Relaxed surfaces of CF4 (C2/c)

Miller indices refer to the conventional cell with roughly a = 8.4 Å, b = 4.3 Å, c = 8.4 Å, beta = 119.5°. A slab's termination, or an adsorbate's site, needn't be the most stable one. Unless it was free, the lattice is the bulk crystal's, which may come from another functional.

A (10-1) slab (8 C and 32 F atoms), relaxed in r2SCAN+rVV10:
40
Lattice="4.1194 0 0 0 8.0802 0 0 0 25.3058" pbc="T T F"
F 2.969 0.247 6.448
F 3.21 4.287 6.448
F 1.463 1.795 6.53
F 0.596 5.835 6.53
C 2.236 1 7.254
C 3.944 5.04 7.254
F 1.482 0.224 8.017
F 3.03 1.735 8.019
F 0.578 4.264 8.017
F 3.149 5.775 8.019
F 1.058 2.277 10.079
F 2.592 3.803 10.11
F 1.001 6.318 10.079
F 3.587 7.843 10.11
C 1.825 3.025 10.858
C 0.235 7.065 10.858
F 2.586 2.243 11.608
F 1.061 3.777 11.636
F 3.593 6.283 11.608
F 0.999 7.817 11.636
F 3.12 0.263 13.67
F 0.526 1.797 13.698
F 3.059 4.303 13.67
F 1.534 5.837 13.698
C 3.885 1.015 14.448
C 2.294 5.055 14.448
F 0.532 0.237 15.196
F 3.118 1.763 15.227
F 1.527 4.277 15.196
F 3.061 5.803 15.227
F 0.97 2.305 17.287
F 3.542 3.816 17.289
F 1.09 6.345 17.287
F 2.637 7.856 17.289
C 0.176 3.04 18.052
C 1.884 7.08 18.052
F 3.523 2.245 18.776
F 2.656 6.285 18.776
F 0.909 3.793 18.857
F 1.15 7.833 18.857

A (001) slab (6 C and 24 F atoms), relaxed in r2SCAN+rVV10:
30
Lattice="4.1194 0 0 0 8.2101 0 0 0 22.1521" pbc="T T F"
F 3.646 1.985 6.466
F 0.473 6.09 6.466
F 1.048 3.269 7.303
F 3.072 7.374 7.303
C 0.279 2.215 7.53
C 3.841 6.32 7.53
F 1.04 1.157 7.77
F 3.079 5.262 7.77
F 3.626 2.447 8.58
F 0.493 6.552 8.58
F 1.562 4.038 10.027
F 2.558 8.143 10.027
F 1.029 1.244 10.811
F 3.09 5.349 10.811
C 1.795 0.196 11.076
C 2.325 4.301 11.076
F 3.09 3.252 11.341
F 1.029 7.357 11.341
F 2.558 0.458 12.125
F 1.562 4.563 12.125
F 0.493 2.049 13.572
F 3.626 6.154 13.572
F 3.079 3.339 14.382
F 1.04 7.444 14.382
C 3.841 2.282 14.622
C 0.279 6.387 14.622
F 3.072 1.228 14.849
F 1.048 5.333 14.849
F 0.473 2.512 15.686
F 3.646 6.617 15.686
